Relaxed structures from a DFT study of these cases:
- HfCl4 adsorbed on a full inhibitor layer of diethyl disulfide (bound by Et2S2 → 2 C2H5S*; 2.5 per nm²) on bare Ru(0001)
- the reaction HfCl4 → HfCl3* + Cl* at a full inhibitor layer of diethyl disulfide (bound by Et2S2 → 2 C2H5S*; 2.5 per nm²) on bare Ru(0001)
- the reaction [C2H5S]* + HfCl4 → Cl* + [C2H5S]HfCl3 at a full inhibitor layer of diethyl disulfide (bound by Et2S2 → 2 C2H5S*; 2.5 per nm²) on bare Ru(0001)
- HfCl4 adsorbed on a full inhibitor layer of diethyl disulfide (bound by Et2S2 → 2 C2H5S*; 2.5 per nm²), less one molecule per cell, on bare Ru(0001)
- the reaction HfCl4 → HfCl3* + Cl* at a full inhibitor layer of diethyl disulfide (bound by Et2S2 → 2 C2H5S*; 2.5 per nm²), less one molecule per cell, on bare Ru(0001)

They can include metastable forms and reference structures, such as a clean host or a free molecule. Learned potentials proposed many of the starting structures, and made any amorphous part.

A slab (C16Cl4H40HfRu100S8), relaxed in r2SCAN+rVV10 with the first 50 atoms held:
169
Lattice="13.485 0 0 -6.7425 11.6784 0 0 0 30" pbc="T T F"
Ru 0 1.557 6
Ru 2.697 1.557 6
Ru 5.394 1.557 6
Ru 8.091 1.557 6
Ru 10.788 1.557 6
Ru -1.349 3.893 6
Ru 1.348 3.893 6
Ru 4.045 3.893 6
Ru 6.742 3.893 6
Ru 9.439 3.893 6
Ru -2.697 6.229 6
Ru 0 6.229 6
Ru 2.697 6.229 6
Ru 5.394 6.229 6
Ru 8.091 6.229 6
Ru -4.046 8.564 6
Ru -1.349 8.564 6
Ru 1.348 8.564 6
Ru 4.045 8.564 6
Ru 6.742 8.564 6
Ru -5.394 10.9 6
Ru -2.697 10.9 6
Ru 0 10.9 6
Ru 2.697 10.9 6
Ru 5.394 10.9 6
Ru 1.348 0.779 8.126
Ru 4.045 0.779 8.126
Ru 6.742 0.779 8.126
Ru 9.439 0.779 8.126
Ru 12.136 0.779 8.126
Ru 0 3.114 8.126
Ru 2.697 3.114 8.126
Ru 5.394 3.114 8.126
Ru 8.091 3.114 8.126
Ru 10.788 3.114 8.126
Ru -1.349 5.45 8.126
Ru 1.348 5.45 8.126
Ru 4.045 5.45 8.126
Ru 6.742 5.45 8.126
Ru 9.439 5.45 8.126
Ru -2.697 7.786 8.126
Ru 0 7.786 8.126
Ru 2.697 7.786 8.126
Ru 5.394 7.786 8.126
Ru 8.091 7.786 8.126
Ru -4.046 10.121 8.126
Ru -1.349 10.121 8.126
Ru 1.348 10.121 8.126
Ru 4.045 10.121 8.126
Ru 6.742 10.121 8.126
Ru 2.7 1.558 10.221
Ru 5.384 1.566 10.24
Ru 8.096 1.558 10.246
Ru 10.795 1.564 10.225
Ru 6.741 3.895 10.226
Ru 9.451 3.89 10.242
Ru -0.013 6.231 10.248
Ru 2.687 6.239 10.234
Ru 1.346 8.563 10.247
Ru 4.055 8.563 10.232
Ru 6.748 8.559 10.24
Ru -5.388 10.908 10.245
Ru -0.002 10.895 10.227
Ru 5.391 10.905 10.236
Ru 0.008 1.56 10.257
Ru -1.345 3.899 10.251
Ru 1.364 3.888 10.266
Ru 4.024 3.88 10.264
Ru -2.685 6.238 10.261
Ru 5.409 6.227 10.26
Ru 8.092 6.226 10.256
Ru -4.033 8.554 10.259
Ru -1.355 8.564 10.284
Ru -2.684 10.889 10.251
Ru 2.7 10.898 10.257
Ru 1.308 0.779 12.323
Ru 4.05 0.781 12.295
Ru 6.742 0.779 12.299
Ru 9.443 0.78 12.313
Ru 12.157 0.769 12.313
Ru -0.014 3.134 12.287
Ru 5.422 3.114 12.3
Ru 8.079 3.113 12.3
Ru 10.799 3.126 12.316
Ru 1.353 5.442 12.289
Ru 9.454 5.447 12.274
Ru 4.046 5.469 12.285
Ru 6.749 5.474 12.325
Ru 0.034 7.769 12.315
Ru 2.712 7.807 12.29
Ru 5.405 7.771 12.314
Ru 8.076 7.786 12.33
Ru -4.023 10.097 12.315
Ru -1.361 10.124 12.335
Ru 1.346 10.135 12.296
Ru 4.062 10.118 12.313
Ru 6.777 10.141 12.299
Ru -1.362 5.437 12.358
Ru -2.686 7.739 12.382
Ru 2.686 3.16 12.549
S 2.722 1.4 14.017
S 10.824 1.57 14.006
S 6.73 3.826 14.043
S 4.071 8.512 14.031
S 0.037 10.946 14.025
S 2.556 4.838 14.145
S 8.068 9.356 14.051
H 9.287 4.97 14.26
S -2.21 6.427 14.393
Cl 0.581 7.778 14.836
C 9.863 5.452 15.079
H -0.134 1.847 15.287
H 8.594 7.135 15.409
H 6.001 10.87 15.434
H -0.944 3.401 15.49
H 6.058 6.956 15.463
H 2.452 11.565 15.521
H 10.333 4.613 15.597
H 0.738 5.148 15.625
H 4.618 5.977 15.585
H 4.562 0.029 15.697
H 8.334 2.056 15.694
H 5.834 2.369 15.68
H 1.318 3.494 15.673
C 1.633 4.529 15.725
C 3.088 1.591 15.818
C 11.274 1.7 15.791
C 6.529 3.203 15.785
C 4.247 8.085 15.828
C 7.598 9.493 15.834
C 0.386 11.067 15.845
C -0.872 2.386 15.887
H 3.743 2.46 15.875
H 2.164 9.869 15.89
H -5.975 11.644 15.89
C 8.925 6.25 15.95
C 5.113 6.854 16
H 6.975 8.623 16.035
H 6.76 0.369 16.144
C 6.869 10.788 16.095
C 1.855 10.885 16.13
H 11.285 0.681 16.179
H 8.038 5.656 16.181
H 3.232 7.94 16.205
C 3.724 0.323 16.329
H 2.152 1.815 16.332
H 10.48 2.261 16.285
H 6.049 4.006 16.349
H 4.67 8.973 16.303
H -0.232 10.309 16.327
H -3.731 11.18 16.31
C 7.846 2.755 16.376
H -4.963 9.393 16.402
H 8.52 3.594 16.547
Hf -0.967 7.257 16.585
H -0.536 2.445 16.926
H 9.388 6.552 16.891
H 3.338 4.268 17.036
C 2.416 4.849 16.976
H 2.671 5.906 17.027
H 5.314 6.682 17.063
H 6.543 10.836 17.139
Cl -2.5 8.884 17.21
H 2.057 11.071 17.189
H 7.683 2.254 17.335
H 4.074 0.449 17.357
Cl -1.52 5.249 17.673
H 1.806 4.619 17.854
Cl 0.757 7.849 18.106

A slab (C16H40Ru100S8), relaxed in r2SCAN+rVV10 with the first 50 atoms held:
164
Lattice="13.485 0 0 -6.7425 11.6784 0 0 0 25" pbc="T T F"
Ru 0 1.557 6
Ru 2.697 1.557 6
Ru 5.394 1.557 6
Ru 8.091 1.557 6
Ru 10.788 1.557 6
Ru -1.349 3.893 6
Ru 1.348 3.893 6
Ru 4.045 3.893 6
Ru 6.742 3.893 6
Ru 9.439 3.893 6
Ru -2.697 6.229 6
Ru 0 6.229 6
Ru 2.697 6.229 6
Ru 5.394 6.229 6
Ru 8.091 6.229 6
Ru -4.046 8.564 6
Ru -1.349 8.564 6
Ru 1.348 8.564 6
Ru 4.045 8.564 6
Ru 6.742 8.564 6
Ru -5.394 10.9 6
Ru -2.697 10.9 6
Ru 0 10.9 6
Ru 2.697 10.9 6
Ru 5.394 10.9 6
Ru 1.348 0.779 8.126
Ru 4.045 0.779 8.126
Ru 6.742 0.779 8.126
Ru 9.439 0.779 8.126
Ru 12.136 0.779 8.126
Ru 0 3.114 8.126
Ru 2.697 3.114 8.126
Ru 5.394 3.114 8.126
Ru 8.091 3.114 8.126
Ru 10.788 3.114 8.126
Ru -1.349 5.45 8.126
Ru 1.348 5.45 8.126
Ru 4.045 5.45 8.126
Ru 6.742 5.45 8.126
Ru 9.439 5.45 8.126
Ru -2.697 7.786 8.126
Ru 0 7.786 8.126
Ru 2.697 7.786 8.126
Ru 5.394 7.786 8.126
Ru 8.091 7.786 8.126
Ru -4.046 10.121 8.126
Ru -1.349 10.121 8.126
Ru 1.348 10.121 8.126
Ru 4.045 10.121 8.126
Ru 6.742 10.121 8.126
Ru 2.697 1.557 10.232
Ru 5.39 1.561 10.248
Ru 8.092 1.556 10.243
Ru 10.794 1.558 10.233
Ru 6.744 3.893 10.229
Ru 9.447 3.888 10.248
Ru -2.69 6.234 10.232
Ru 2.692 6.228 10.247
Ru -4.039 8.559 10.24
Ru -1.341 8.571 10.249
Ru 1.346 8.558 10.249
Ru 4.051 8.559 10.237
Ru 6.743 8.562 10.236
Ru -5.393 10.908 10.242
Ru 0 10.894 10.232
Ru -0.004 1.553 10.254
Ru -1.345 3.895 10.261
Ru 1.356 3.887 10.254
Ru 4.037 3.89 10.253
Ru 0.003 6.22 10.269
Ru 5.403 6.229 10.253
Ru 8.084 6.221 10.254
Ru -2.687 10.897 10.26
Ru 2.697 10.893 10.258
Ru 5.39 10.907 10.253
Ru 1.317 0.782 12.319
Ru 4.034 0.787 12.312
Ru 6.74 0.771 12.306
Ru 9.439 0.777 12.31
Ru 12.166 0.771 12.334
Ru 0.003 3.145 12.282
Ru 5.395 3.113 12.317
Ru 8.086 3.117 12.303
Ru 10.793 3.111 12.326
Ru -1.35 5.425 12.331
Ru 4.025 5.434 12.275
Ru 6.742 5.469 12.334
Ru 9.443 5.46 12.305
Ru -2.676 7.79 12.295
Ru 2.726 7.793 12.302
Ru 5.412 7.763 12.316
Ru 8.061 7.791 12.314
Ru -4.033 10.102 12.313
Ru -1.366 10.106 12.335
Ru 1.346 10.126 12.313
Ru 4.054 10.116 12.318
Ru 6.782 10.133 12.3
Ru 2.706 3.157 12.351
Ru 1.361 5.461 12.353
Ru 0.03 7.727 12.35
S 2.665 1.54 14.006
S 10.772 1.537 14.009
S 6.762 3.872 14.015
S -2.775 6.324 14.046
S 4.098 8.488 14.048
S 0.01 10.919 14.015
S 8.06 9.334 14.069
S 1.01 6.694 14.329
H -0.619 5.032 15.067
H 4.062 5.762 15.186
H -2.605 9.076 15.255
H 1.642 4.054 15.445
H 5.718 10.594 15.398
H 5.659 6.442 15.49
H 9.134 4.237 15.639
C 0.159 5.604 15.569
H 4.97 1.708 15.739
C -3.026 7.023 15.749
H -6.366 11.592 15.736
C 2.856 1.359 15.831
C 7.057 3.696 15.828
C 4.623 6.444 15.835
H -4.103 7.193 15.809
C 4.027 7.833 15.777
H -1.187 8.172 15.756
C 7.498 9.469 15.83
H 2.262 10.317 15.797
C 10.735 1.543 15.852
C -2.252 8.309 15.949
C 0.23 11.018 15.851
H 2.907 0.279 15.998
H -0.701 2.192 15.996
H 7.191 2.623 15.986
H 2.969 7.832 16.041
H 6.979 8.529 16.035
H 1.07 9.043 16.029
C 6.606 10.675 16.029
H 7.215 0.384 16.058
H 9.725 1.86 16.126
H 4.016 3.15 16.081
H -1.881 3.496 16.106
H 8.07 5.566 16.086
H 10.876 0.503 16.154
C 8.263 4.504 16.242
C 1.194 4.698 16.207
H 1.946 1.756 16.287
C 4.102 2.081 16.286
H 6.145 4.019 16.332
H -0.299 6.267 16.309
C 1.321 10.071 16.297
H -0.744 10.784 16.286
C 11.804 2.463 16.397
H 4.564 8.553 16.401
H -5.078 9.511 16.435
H -2.747 6.239 16.457
H 1.994 5.274 16.679
H 4.579 6.058 16.86
H 0.729 4.07 16.974
H -2.38 8.662 16.979
H 6.303 10.758 17.079
H 8.493 4.343 17.299
H 4.267 1.939 17.359
H 1.466 10.132 17.38
H 11.845 2.408 17.488

A slab (C16Cl4H40HfRu100S8), relaxed in r2SCAN+rVV10 with the first 50 atoms held:
169
Lattice="13.485 0 0 -6.7425 11.6784 0 0 0 30" pbc="T T F"
Ru 0 1.557 6
Ru 2.697 1.557 6
Ru 5.394 1.557 6
Ru 8.091 1.557 6
Ru 10.788 1.557 6
Ru -1.349 3.893 6
Ru 1.348 3.893 6
Ru 4.045 3.893 6
Ru 6.742 3.893 6
Ru 9.439 3.893 6
Ru -2.697 6.229 6
Ru 0 6.229 6
Ru 2.697 6.229 6
Ru 5.394 6.229 6
Ru 8.091 6.229 6
Ru -4.046 8.564 6
Ru -1.349 8.564 6
Ru 1.348 8.564 6
Ru 4.045 8.564 6
Ru 6.742 8.564 6
Ru -5.394 10.9 6
Ru -2.697 10.9 6
Ru 0 10.9 6
Ru 2.697 10.9 6
Ru 5.394 10.9 6
Ru 1.348 0.779 8.126
Ru 4.045 0.779 8.126
Ru 6.742 0.779 8.126
Ru 9.439 0.779 8.126
Ru 12.136 0.779 8.126
Ru 0 3.114 8.126
Ru 2.697 3.114 8.126
Ru 5.394 3.114 8.126
Ru 8.091 3.114 8.126
Ru 10.788 3.114 8.126
Ru -1.349 5.45 8.126
Ru 1.348 5.45 8.126
Ru 4.045 5.45 8.126
Ru 6.742 5.45 8.126
Ru 9.439 5.45 8.126
Ru -2.697 7.786 8.126
Ru 0 7.786 8.126
Ru 2.697 7.786 8.126
Ru 5.394 7.786 8.126
Ru 8.091 7.786 8.126
Ru -4.046 10.121 8.126
Ru -1.349 10.121 8.126
Ru 1.348 10.121 8.126
Ru 4.045 10.121 8.126
Ru 6.742 10.121 8.126
Ru 0.004 1.551 10.238
Ru 2.698 1.559 10.232
Ru 5.397 1.554 10.249
Ru 10.793 1.556 10.23
Ru 1.353 3.895 10.233
Ru 6.743 3.904 10.241
Ru -2.701 6.229 10.222
Ru -4.049 8.56 10.232
Ru -1.348 8.579 10.228
Ru 4.044 8.558 10.236
Ru -5.393 10.901 10.242
Ru -2.687 10.899 10.239
Ru 0 10.897 10.235
Ru 2.702 10.899 10.245
Ru 5.401 10.901 10.221
Ru 8.087 1.556 10.255
Ru -1.364 3.898 10.263
Ru 4.049 3.893 10.266
Ru 9.444 3.91 10.279
Ru -0.002 6.216 10.256
Ru 2.696 6.223 10.252
Ru 5.4 6.215 10.28
Ru 8.106 6.214 10.257
Ru 1.349 8.554 10.251
Ru 6.729 8.557 10.255
Ru 12.171 0.749 12.29
Ru 1.316 0.781 12.316
Ru 4.024 0.776 12.299
Ru 6.744 0.768 12.308
Ru 9.453 0.762 12.315
Ru 0.007 3.138 12.265
Ru 2.685 3.119 12.296
Ru 5.425 3.089 12.33
Ru 8.096 3.133 12.31
Ru 10.83 3.08 12.34
Ru -1.349 5.419 12.325
Ru 1.312 5.478 12.317
Ru 6.721 5.467 12.321
Ru -0.007 7.737 12.328
Ru -2.687 7.822 12.265
Ru 2.702 7.799 12.311
Ru 5.405 7.769 12.348
Ru 8.042 7.784 12.312
Ru -4.045 10.111 12.302
Ru -1.372 10.096 12.319
Ru 1.349 10.119 12.301
Ru 4.06 10.112 12.291
Ru 6.8 10.113 12.302
Ru 4.022 5.414 12.37
Ru 9.378 5.414 12.578
S 10.894 1.444 14.026
S 2.663 1.583 14.024
S -2.659 6.454 14.01
S 4.024 8.655 14.045
S 0.007 10.852 14.011
S -5.307 9.423 14.126
S 0.891 6.696 14.306
S 8.336 4.299 14.357
Cl 5.643 2.62 14.673
Cl 3.552 5.255 14.818
Hf 5.936 5.074 14.973
H 0.71 4.507 15.222
H -0.094 2.047 15.305
H -0.865 5.285 15.272
H -5.762 11.418 15.302
H 10.457 3.986 15.405
H -2.559 9.067 15.368
C 0.192 5.43 15.488
H 6.438 10.231 15.527
C -5.971 10.384 15.577
H 11.813 0.1 15.745
H 8.746 0.29 15.721
H 9.358 2.626 15.661
C 9.451 3.707 15.72
H 3.234 10.132 15.703
C 11.498 1.142 15.758
C -2.984 6.992 15.75
H -4.066 7.13 15.813
H -1.145 8.126 15.822
C 3.82 9.217 15.805
C 0.262 10.716 15.837
C 2.803 1.706 15.875
H -3.127 11.38 15.907
Cl 6.63 7.118 15.998
C -2.209 8.264 16.02
H 0.733 9.74 15.976
C -0.852 2.079 16.093
H 3.16 2.718 16.073
H 4.828 9.465 16.137
H 1.781 1.607 16.24
H -1.198 3.109 16.181
C 7.855 0.183 16.343
H 7.309 1.127 16.309
H 2.209 7.893 16.338
H -0.732 10.699 16.284
C 3.723 0.645 16.445
H 4.76 0.963 16.372
H 10.652 1.251 16.438
H -2.676 6.173 16.402
C 3.175 8.211 16.726
C 0.454 5.804 16.933
H 3.804 7.331 16.858
H -4.313 9.929 16.896
C -5.398 9.99 16.921
H -0.394 1.791 17.044
C 9.082 4.203 17.102
H 8.864 5.271 17.127
H 1.524 5.84 17.144
H -2.336 8.558 17.066
H 0.022 6.773 17.193
Cl 5.669 4.282 17.315
H 7.696 9.034 17.259
H 1.421 11.672 17.375
H 3.488 0.475 17.499
H 8.201 3.692 17.483
H 0.01 5.053 17.593
H 3.027 8.674 17.707
H -5.669 10.752 17.66
H 9.917 4.008 17.783

A slab (C16Cl4H40HfRu100S8), relaxed in r2SCAN+rVV10 with the first 50 atoms held:
169
Lattice="13.485 0 0 -6.7425 11.6784 0 0 0 30" pbc="T T F"
Ru 0 1.557 6
Ru 2.697 1.557 6
Ru 5.394 1.557 6
Ru 8.091 1.557 6
Ru 10.788 1.557 6
Ru -1.349 3.893 6
Ru 1.348 3.893 6
Ru 4.045 3.893 6
Ru 6.742 3.893 6
Ru 9.439 3.893 6
Ru -2.697 6.229 6
Ru 0 6.229 6
Ru 2.697 6.229 6
Ru 5.394 6.229 6
Ru 8.091 6.229 6
Ru -4.046 8.564 6
Ru -1.349 8.564 6
Ru 1.348 8.564 6
Ru 4.045 8.564 6
Ru 6.742 8.564 6
Ru -5.394 10.9 6
Ru -2.697 10.9 6
Ru 0 10.9 6
Ru 2.697 10.9 6
Ru 5.394 10.9 6
Ru 1.348 0.779 8.126
Ru 4.045 0.779 8.126
Ru 6.742 0.779 8.126
Ru 9.439 0.779 8.126
Ru 12.136 0.779 8.126
Ru 0 3.114 8.126
Ru 2.697 3.114 8.126
Ru 5.394 3.114 8.126
Ru 8.091 3.114 8.126
Ru 10.788 3.114 8.126
Ru -1.349 5.45 8.126
Ru 1.348 5.45 8.126
Ru 4.045 5.45 8.126
Ru 6.742 5.45 8.126
Ru 9.439 5.45 8.126
Ru -2.697 7.786 8.126
Ru 0 7.786 8.126
Ru 2.697 7.786 8.126
Ru 5.394 7.786 8.126
Ru 8.091 7.786 8.126
Ru -4.046 10.121 8.126
Ru -1.349 10.121 8.126
Ru 1.348 10.121 8.126
Ru 4.045 10.121 8.126
Ru 6.742 10.121 8.126
Ru 0.005 1.554 10.243
Ru 2.704 1.565 10.239
Ru 5.4 1.556 10.191
Ru 8.091 1.565 10.246
Ru 10.797 1.559 10.219
Ru -1.342 3.894 10.244
Ru 1.353 3.91 10.239
Ru 4.034 3.908 10.243
Ru -2.703 6.222 10.241
Ru -1.361 8.568 10.247
Ru 1.351 8.566 10.239
Ru 4.047 8.557 10.238
Ru 6.741 8.56 10.25
Ru -5.377 10.909 10.246
Ru -2.682 10.891 10.232
Ru -0.005 10.893 10.224
Ru 2.695 10.911 10.245
Ru 5.407 10.911 10.246
Ru 6.74 3.908 10.255
Ru 9.426 3.895 10.256
Ru 0.025 6.219 10.271
Ru 2.674 6.217 10.296
Ru 5.396 6.217 10.291
Ru 8.067 6.226 10.253
Ru -4.048 8.56 10.255
Ru 5.407 3.087 12.24
Ru 1.341 0.781 12.273
Ru 4.018 0.803 12.298
Ru 6.735 0.785 12.287
Ru 9.464 0.787 12.296
Ru 12.191 0.772 12.327
Ru 0.026 3.125 12.273
Ru 2.732 3.061 12.324
Ru 8.069 3.09 12.348
Ru 10.797 3.119 12.296
Ru -1.393 5.443 12.299
Ru 9.442 5.458 12.294
Ru -2.682 7.798 12.314
Ru 0.017 7.785 12.297
Ru 2.722 7.825 12.31
Ru 5.416 7.782 12.309
Ru 8.105 7.825 12.323
Ru -4.049 10.115 12.293
Ru -1.366 10.106 12.326
Ru 1.348 10.144 12.303
Ru 4.054 10.141 12.276
Ru 6.776 10.175 12.303
Ru 4.055 5.419 12.385
Ru 6.762 5.498 12.432
Ru 1.299 5.485 12.572
S 10.848 1.554 14.006
S 4.078 8.685 13.999
S -0.024 10.934 14.012
S -2.745 6.037 14.101
S -5.205 9.335 14.158
S 3.648 1.957 14.294
S 1.013 7.174 14.285
Cl 0.748 3.888 14.403
Cl 7.916 2.644 14.788
Hf 5.641 3.677 14.775
S 7.187 5.668 14.801
H 1.421 1.273 14.868
Cl 3.837 5.35 14.925
H -3.227 10.02 15.327
C 2.369 1.213 15.418
H 9.661 4.406 15.441
H -0.53 5.72 15.432
H 5.456 7.186 15.424
H 2.649 0.166 15.496
H -3.529 8.294 15.506
C -3.987 9.282 15.582
H -2.066 4.422 15.733
C 10.521 5.038 15.659
C -0.005 6.622 15.72
H 7.059 7.86 15.662
H 2.721 9.549 15.708
H 5.044 10.676 15.75
C 6.441 6.978 15.822
C 3.677 9.022 15.766
C -0.172 11.304 15.81
H 5.718 0.303 15.891
C 10.849 1.504 15.856
H -0.727 7.425 15.865
H 12.886 0.803 16.023
H 7.471 0.19 16.06
H 10.345 0.571 16.111
H 10.214 2.332 16.168
H -0.769 2.547 16.167
H 3.521 8.052 16.243
C 12.248 1.595 16.419
H -1.242 9.514 16.366
C 4.77 9.85 16.405
H 0.512 9.377 16.512
H 5.669 9.263 16.579
C -0.334 10.054 16.643
H 2.126 2.959 16.672
H 1.609 5.618 16.744
C 2.285 1.885 16.771
H 9.386 6.494 16.762
C -3.202 5.887 16.886
C 0.865 6.392 16.938
C -4.627 9.539 16.929
H -5.196 10.472 16.933
Cl 5.56 2.963 17.111
H -2.361 6.546 17.106
H 1.392 7.299 17.239
H 8.189 8.732 17.228
H 1.446 1.466 17.334
H 3.198 1.734 17.344
C 6.378 6.565 17.28
H 5.671 5.748 17.43
H 4.433 10.255 17.364
H 12.215 1.503 17.508
H 7.347 6.231 17.655
H -3.845 9.622 17.691
H -0.402 10.323 17.7
H 10.125 5.237 17.752
H 0.247 6.068 17.781
H 6.054 7.414 17.891

A slab (C16Cl4H40HfRu100S8), relaxed in r2SCAN+rVV10 with the first 50 atoms held:
169
Lattice="13.485 0 0 -6.7425 11.6784 0 0 0 30" pbc="T T F"
Ru 0 1.557 6
Ru 2.697 1.557 6
Ru 5.394 1.557 6
Ru 8.091 1.557 6
Ru 10.788 1.557 6
Ru -1.349 3.893 6
Ru 1.348 3.893 6
Ru 4.045 3.893 6
Ru 6.742 3.893 6
Ru 9.439 3.893 6
Ru -2.697 6.229 6
Ru 0 6.229 6
Ru 2.697 6.229 6
Ru 5.394 6.229 6
Ru 8.091 6.229 6
Ru -4.046 8.564 6
Ru -1.349 8.564 6
Ru 1.348 8.564 6
Ru 4.045 8.564 6
Ru 6.742 8.564 6
Ru -5.394 10.9 6
Ru -2.697 10.9 6
Ru 0 10.9 6
Ru 2.697 10.9 6
Ru 5.394 10.9 6
Ru 1.348 0.779 8.126
Ru 4.045 0.779 8.126
Ru 6.742 0.779 8.126
Ru 9.439 0.779 8.126
Ru 12.136 0.779 8.126
Ru 0 3.114 8.126
Ru 2.697 3.114 8.126
Ru 5.394 3.114 8.126
Ru 8.091 3.114 8.126
Ru 10.788 3.114 8.126
Ru -1.349 5.45 8.126
Ru 1.348 5.45 8.126
Ru 4.045 5.45 8.126
Ru 6.742 5.45 8.126
Ru 9.439 5.45 8.126
Ru -2.697 7.786 8.126
Ru 0 7.786 8.126
Ru 2.697 7.786 8.126
Ru 5.394 7.786 8.126
Ru 8.091 7.786 8.126
Ru -4.046 10.121 8.126
Ru -1.349 10.121 8.126
Ru 1.348 10.121 8.126
Ru 4.045 10.121 8.126
Ru 6.742 10.121 8.126
Ru 2.703 1.56 10.246
Ru 5.399 1.557 10.192
Ru 8.087 1.568 10.243
Ru 10.798 1.558 10.219
Ru 4.041 3.9 10.24
Ru -2.701 6.222 10.248
Ru 0.008 6.217 10.242
Ru 8.071 6.223 10.248
Ru 1.353 8.562 10.244
Ru 4.043 8.558 10.244
Ru -2.683 10.89 10.236
Ru -0.005 10.888 10.224
Ru 2.693 10.905 10.242
Ru 5.408 10.911 10.236
Ru 0.008 1.566 10.251
Ru -1.34 3.893 10.257
Ru 1.358 3.9 10.251
Ru 6.738 3.908 10.261
Ru 9.428 3.894 10.26
Ru 2.692 6.223 10.262
Ru 5.393 6.221 10.295
Ru -4.045 8.561 10.259
Ru -1.361 8.567 10.251
Ru 6.734 8.558 10.253
Ru -5.38 10.911 10.254
Ru 5.412 3.089 12.243
Ru 1.335 0.794 12.284
Ru 4.029 0.804 12.298
Ru 6.736 0.783 12.282
Ru 9.453 0.778 12.284
Ru 12.172 0.761 12.303
Ru 0.036 3.137 12.327
Ru 2.725 3.062 12.329
Ru 10.792 3.108 12.298
Ru -1.377 5.444 12.317
Ru 1.327 5.488 12.33
Ru 9.44 5.454 12.297
Ru -2.678 7.793 12.324
Ru 0.019 7.757 12.306
Ru 2.727 7.823 12.327
Ru 5.399 7.782 12.313
Ru 8.097 7.822 12.314
Ru -4.039 10.122 12.311
Ru -1.371 10.107 12.33
Ru 1.348 10.131 12.305
Ru 4.053 10.134 12.271
Ru 6.766 10.162 12.308
Ru 8.07 3.091 12.357
Ru 4.043 5.417 12.375
Ru 6.767 5.506 12.431
S 10.832 1.493 13.996
S -0.025 10.932 14.006
S -2.757 6.014 14.12
S 3.969 8.784 14.096
S -5.29 9.362 14.091
S 1.029 6.896 14.22
S 3.693 1.994 14.286
Cl 0.161 3.173 14.698
Cl 7.951 2.667 14.805
Hf 5.689 3.71 14.771
S 7.155 5.767 14.804
Cl 3.787 5.286 14.883
H 1.699 0.881 14.977
H 9.672 4.344 15.437
H -0.407 5.42 15.424
H 2.039 8.921 15.447
C 2.629 1.1 15.512
H 6.698 8.002 15.504
H 3.001 10.415 15.528
H -2.042 4.303 15.609
C 10.559 4.943 15.636
H 5.255 7.014 15.574
C 3.039 9.328 15.609
H 5.29 11.03 15.586
H 3.155 0.159 15.685
C 0.029 6.38 15.678
H -3.513 9.52 15.665
C 10.99 1.236 15.822
C 6.31 7.034 15.818
H -0.749 7.137 15.771
C -4.526 9.134 15.772
C -0.232 11.231 15.812
H 5.731 0.315 15.88
H -0.412 0.748 15.852
H -4.474 8.051 15.898
H 7.447 0.001 16.148
C 12.127 0.289 16.136
H 10.012 0.875 16.147
H -1.465 9.488 16.121
H 11.154 2.229 16.242
H 0.229 9.243 16.538
H 2.086 2.902 16.566
C -0.587 9.966 16.561
H -5.369 10.891 16.708
C 2.383 1.878 16.788
H 1.676 5.525 16.781
C -3.062 5.712 16.928
C 0.89 6.269 16.918
H 9.507 6.3 16.93
C 3.651 8.852 16.906
C -5.3 9.819 16.876
H 3.658 7.763 16.963
H 4.673 9.212 17.022
H 7.173 9.427 16.962
Cl 5.609 3.049 17.117
H -2.219 6.377 17.115
H 12.144 0.073 17.209
H 1.36 7.219 17.179
C 6.54 6.748 17.29
H 1.568 1.412 17.351
H 3.273 1.902 17.413
H 6.149 5.766 17.563
H 7.598 6.773 17.554
H -0.806 10.205 17.605
H 3.063 9.233 17.747
H 10.358 5.004 17.76
H 0.271 5.956 17.765
H -4.793 9.654 17.832
H 6.028 7.498 17.898
